Relaxed structures from a DFT study of these cases:
- imidazole adsorbed on amorphous Si3N4 with 4.3 NH2 and 4.3 NH per nm²
- the reaction imidazole → N2C3H3* + H* (by N-H scission, opening one of the surface's Si-N bonds) on amorphous Si3N4 with 4.3 NH2 and 4.3 NH per nm²
- the reaction NH2* + imidazole → N2C3H3* + NH3 on amorphous Si3N4 with 4.3 NH2 and 4.3 NH per nm²

They can include metastable forms and reference structures, such as a clean host or a free molecule. Learned potentials proposed many of the starting structures, and made any amorphous part.

A slab (H28N46Si31), relaxed in r2SCAN+rVV10 with the first 39 atoms held:
105
Lattice="10.7284 0 0 0.5929 10.8538 0 0 0 27.5" pbc="T T F"
H 2.188 4.547 6
H 5.754 2.33 6.18
H 10.494 4.26 6.169
H 3.997 7.335 6.398
H 6.981 8.052 6.418
H 3.483 2.948 6.589
H 6.258 10.457 6.727
H 5.228 4.858 6.786
Si 1.007 4.578 6.898
H 1.956 8.568 7.009
H 10.335 1.802 7.178
N 3.734 6.919 7.282
Si 5.192 1.868 7.478
N 3.711 2.662 7.536
N 8.811 6.255 7.483
H 2.967 10.382 7.474
N 5.474 0.144 7.553
H 8.732 0.884 7.606
H 11.187 8.916 7.608
N 0.959 6.191 7.706
Si 7.428 7.49 7.714
N 8.138 0.096 7.828
Si 4.791 5.75 7.882
Si 2.231 7.385 7.867
N 10.335 8.554 8.019
N 1.193 3.546 8.276
Si 10.277 6.88 8.401
N 3.258 10.443 8.433
Si 10.619 2.415 8.501
N 6.178 6.616 8.522
Si 6.696 0.455 8.708
N 6.376 2.136 8.84
Si 2.89 3.427 8.774
Si 9.291 9.658 8.783
Si 8.696 4.95 8.914
N 7.897 8.588 8.904
N 9.094 3.269 8.985
N 3.942 4.813 9.137
N 2.371 7.853 9.543
Si 2.261 0.795 9.615
N 0.539 1.137 9.561
Si 3.486 9.261 9.629
Si 7.496 3.029 9.838
N 9.803 5.959 9.787
N 7.273 4.74 9.89
N 3.076 2.261 9.996
N 4.979 8.626 10.002
Si 6.639 8.915 10.041
Si 6.424 6.199 10.216
N 7.101 10.53 10.344
N 9.643 10.52 10.316
Si 3.917 5.1 10.822
N 3.425 10.559 10.807
Si 10.523 0.268 10.897
Si 1.96 7.069 11.101
N 7.043 7.587 11.096
N 5.013 6.284 11.249
N 2.291 5.348 11.266
Si 10.038 5.741 11.45
N 7.787 2.46 11.458
Si 8.422 10.34 11.51
Si 3.652 2.448 11.62
N 4.63 3.793 11.595
Si 4.696 7.944 11.617
N 0.963 9.683 11.611
N 10.531 4.113 11.833
N 11.106 7.056 11.76
N 3.031 7.993 12.142
N 4.74 1.269 12.238
N 10.479 1.355 12.27
Si 9.434 2.774 12.275
Si 4.378 10.705 12.261
Si 1.47 4.263 12.397
Si 10.635 8.578 12.423
N 8.957 8.866 12.377
Si 6.447 1.776 12.541
H 5.078 4.028 12.474
N 8.722 6.018 12.509
Si 7.921 7.507 12.542
N 2.223 2.694 12.581
N 5.264 9.276 12.586
Si 2.143 9.368 12.838
N 7.384 0.392 12.898
Si 1.269 1.398 13.224
H 8.597 5.325 13.239
N 2.944 10.831 13.316
H 5.744 9.111 13.464
H 7.842 10.671 13.718
N 6.192 2.853 13.843
N 9.002 3.201 13.908
N 0.857 8.816 13.876
N 1.617 4.982 13.954
N 7.05 7.64 14.043
H 1.298 5.934 14.062
H 6.9 3.481 14.187
H 6.461 6.858 14.302
H 8.553 2.444 14.413
H 5.349 2.81 14.39
H 9.85 3.423 14.423
H 0.963 8.15 14.627
H 1.36 4.412 14.748
N 0.783 1.827 14.832
H 7.646 7.863 14.83
H 10.735 1.272 15.171
H 1.542 1.725 15.496

A slab (C3H29N47Si31), relaxed in r2SCAN+rVV10 with the first 39 atoms held:
110
Lattice="10.7284 0 0 0.5929 10.8538 0 0 0 27.5" pbc="T T F"
H 2.188 4.547 6
H 5.754 2.33 6.18
H 10.494 4.26 6.169
H 3.997 7.335 6.398
H 6.981 8.052 6.418
H 3.483 2.948 6.589
H 6.258 10.457 6.727
H 5.228 4.858 6.786
Si 1.007 4.578 6.898
H 1.956 8.568 7.009
H 10.335 1.802 7.178
N 3.734 6.919 7.282
Si 5.192 1.868 7.478
N 3.711 2.662 7.536
N 8.811 6.255 7.483
H 2.967 10.382 7.474
N 5.474 0.144 7.553
H 8.732 0.884 7.606
H 11.187 8.916 7.608
N 0.959 6.191 7.706
Si 7.428 7.49 7.714
N 8.138 0.096 7.828
Si 4.791 5.75 7.882
Si 2.231 7.385 7.867
N 10.335 8.554 8.019
N 1.193 3.546 8.276
Si 10.277 6.88 8.401
N 3.258 10.443 8.433
Si 10.619 2.415 8.501
N 6.178 6.616 8.522
Si 6.696 0.455 8.708
N 6.376 2.136 8.84
Si 2.89 3.427 8.774
Si 9.291 9.658 8.783
Si 8.696 4.95 8.914
N 7.897 8.588 8.904
N 9.094 3.269 8.985
N 3.942 4.813 9.137
N 2.371 7.853 9.543
Si 2.26 0.794 9.614
N 0.539 1.14 9.561
Si 3.483 9.262 9.631
Si 7.496 3.03 9.839
N 9.811 5.948 9.785
N 7.275 4.742 9.893
N 3.076 2.261 9.993
N 4.977 8.627 9.998
Si 6.635 8.921 10.038
Si 6.425 6.204 10.217
N 7.103 10.533 10.343
N 9.645 10.524 10.316
Si 3.926 5.099 10.821
N 3.428 10.563 10.804
Si 10.53 0.264 10.9
Si 1.957 7.08 11.108
N 7.033 7.596 11.097
N 2.3 5.346 11.279
N 5.013 6.287 11.251
N 7.787 2.463 11.463
Si 10.026 5.76 11.453
Si 8.425 10.337 11.511
Si 3.666 2.448 11.609
N 4.645 3.791 11.582
Si 4.696 7.949 11.616
N 0.967 9.681 11.611
N 11.099 7.064 11.752
N 10.516 4.134 11.89
N 3.032 7.999 12.142
N 4.742 1.267 12.235
N 10.496 1.36 12.268
Si 9.425 2.754 12.303
Si 1.453 4.245 12.35
Si 4.372 10.706 12.263
Si 10.638 8.583 12.438
N 8.957 8.864 12.375
Si 6.447 1.772 12.541
H 5.128 3.998 12.452
N 8.703 6.025 12.5
Si 7.907 7.519 12.546
N 2.238 2.714 12.572
N 5.263 9.282 12.585
N 7.385 0.391 12.9
Si 2.136 9.367 12.856
Si 1.284 1.413 13.238
H 8.504 5.299 13.179
N 2.941 10.838 13.312
H 5.744 9.12 13.463
H 7.854 10.669 13.721
N 6.169 2.888 13.817
N 8.985 3.147 13.936
N 0.856 8.818 13.883
N 1.555 4.991 13.973
N 7.032 7.643 14.04
H 6.932 3.414 14.218
H 3.674 4.777 14.278
H 6.377 6.902 14.26
H 8.541 2.36 14.4
H 10.299 5.629 14.449
H 5.423 2.689 14.467
H 9.842 3.306 14.463
H 0.948 8.142 14.633
C 2.741 5.154 14.666
N 0.809 1.907 14.815
C 0.605 5.586 14.751
H 7.623 7.797 14.848
H 0.247 1.238 15.328
H 1.57 2.215 15.407
C 2.436 5.835 15.812
N 1.088 6.104 15.859
H 3.099 6.142 16.605
